Relaxed structures: Ca2Ni3P4

One point defect at a time was put into Ca2Ni3P4: P vacancy (3-fold site); Ni vacancy (site 2 of 3). The perfect cell has 36 atoms. Its lattice was held, and the atoms relaxed.

Ca2Ni3P4 (P-4m2), relaxed in PBEsol:
{"group": "P-4m2", "cell": {"a": 3.851, "c": 9.093}, "sites": [["Ca", "2g", 0, 0.5, 0.2624], ["Ni", "1a", 0, 0, 0], ["Ni", "1b", 0.5, 0.5, 0], ["Ni", "1c", 0.5, 0.5, 0.5], ["P", "2g", 0, 0.5, 0.6216], ["P", "2g", 0, 0.5, 0.8696]]}

A neutral P vacancy (3-fold site) in Ca2Ni3P4 (P-4m2), 36-atom cell, relaxed in r2SCAN:
35
Lattice="0 7.7587 0 -7.7587 0 0 3.8793 3.8793 9.156" pbc="T T T"
Ni 0 0.029 0.014
Ni -3.879 3.897 0.003
Ni 0 3.85 0.014
Ni -5.812 5.819 0.042
Ni -1.947 5.819 0.042
Ni -3.879 7.741 0.003
P -5.827 3.882 1.196
P -1.931 3.882 1.196
P -5.827 7.756 1.196
P -1.931 7.756 1.196
Ca -3.879 1.94 2.266
Ca -3.879 5.819 2.438
Ca 0 5.819 2.418
Ca 0 1.94 2.452
P -5.845 3.876 3.475
P -1.914 3.876 3.475
P -5.845 7.762 3.475
P -1.914 7.762 3.475
Ni -5.501 1.94 4.416
Ni -2.258 1.94 4.416
Ni -1.929 5.819 4.601
Ni 1.929 5.819 4.601
P -3.879 5.819 5.717
P 0 5.819 5.74
P -3.879 9.698 5.805
Ca -1.909 3.828 6.725
Ca 1.909 3.828 6.725
Ca -1.909 7.81 6.725
Ca 1.909 7.81 6.725
P 0 9.698 7.948
P -3.879 5.819 7.951
P 0 5.819 7.992
P -3.879 9.698 8.052
Ni -1.955 5.819 9.146
Ni 1.955 5.819 9.146

A neutral P vacancy (3-fold site) in Ca2Ni3P4 (P-4m2), 36-atom cell, relaxed in PBEsol:
35
Lattice="0 7.7015 0 -7.7015 0 0 3.8507 3.8507 9.093" pbc="T T T"
Ni 0 0.028 0.011
Ni 0 3.823 0.011
Ni -3.851 3.868 0.003
Ni -5.764 5.776 0.038
Ni -1.938 5.776 0.038
Ni -3.851 7.684 0.003
P -5.783 3.853 1.193
P -1.919 3.853 1.193
P -5.783 7.699 1.193
P -1.919 7.699 1.193
Ca -3.851 1.925 2.269
Ca 0 1.925 2.415
Ca -3.851 5.776 2.416
Ca 0 5.776 2.382
P -5.817 3.851 3.464
P -1.884 3.851 3.464
P -5.817 7.701 3.464
P -1.884 7.701 3.464
Ni -5.502 1.925 4.4
Ni -2.199 1.925 4.4
Ni -1.914 5.776 4.567
Ni 1.914 5.776 4.567
P -3.851 5.776 5.656
P 0 5.776 5.685
P -3.851 9.627 5.745
Ca -1.898 3.802 6.688
Ca 1.898 3.802 6.688
Ca -1.898 7.75 6.688
Ca 1.898 7.75 6.688
P -3.851 5.776 7.89
P 0 5.776 7.928
P 0 9.627 7.88
P -3.851 9.627 7.99
Ni -1.936 5.776 9.082
Ni 1.936 5.776 9.082

A neutral Ni vacancy (site 2 of 3) in Ca2Ni3P4 (P-4m2), 36-atom cell, relaxed in r2SCAN:
{"group": "I-4m2", "cell": {"a": 7.759, "c": 18.312}, "sites": [["Ca", "8i", 0, 0.2456, 0.8709], ["Ca", "8i", 0, 0.2508, 0.3684], ["Ni", "2b", 0, 0, 0.5], ["Ni", "2c", 0, 0.5, 0.25], ["Ni", "2d", 0, 0.5, 0.75], ["Ni", "4e", 0, 0, 0.2497], ["Ni", "4f", 0, 0.5, 0.5007], ["Ni", "8g", 0.2476, 0.2476, 0.5], ["P", "8i", 0, 0.2502, 0.5654], ["P", "8i", 0, 0.2508, 0.6882], ["P", "8i", 0, 0.2517, 0.1879], ["P", "8i", 0, 0.2517, 0.0642]]}

A neutral Ni vacancy (site 2 of 3) in Ca2Ni3P4 (P-4m2), 36-atom cell, relaxed in PBEsol:
{"group": "I-4m2", "cell": {"a": 7.701, "c": 18.186}, "sites": [["Ca", "8i", 0, 0.2487, 0.119], ["Ca", "8i", 0, 0.254, 0.6211], ["Ni", "2a", 0, 0, 0], ["Ni", "2b", 0, 0, 0.5], ["Ni", "2c", 0, 0.5, 0.25], ["Ni", "4e", 0, 0, 0.2509], ["Ni", "4f", 0, 0.5, 0.5002], ["Ni", "8h", 0.2476, 0.2524, 0.25], ["P", "8i", 0, 0.2487, 0.9386], ["P", "8i", 0, 0.2495, 0.4392], ["P", "8i", 0, 0.2498, 0.3158], ["P", "8i", 0, 0.2507, 0.8138]]}
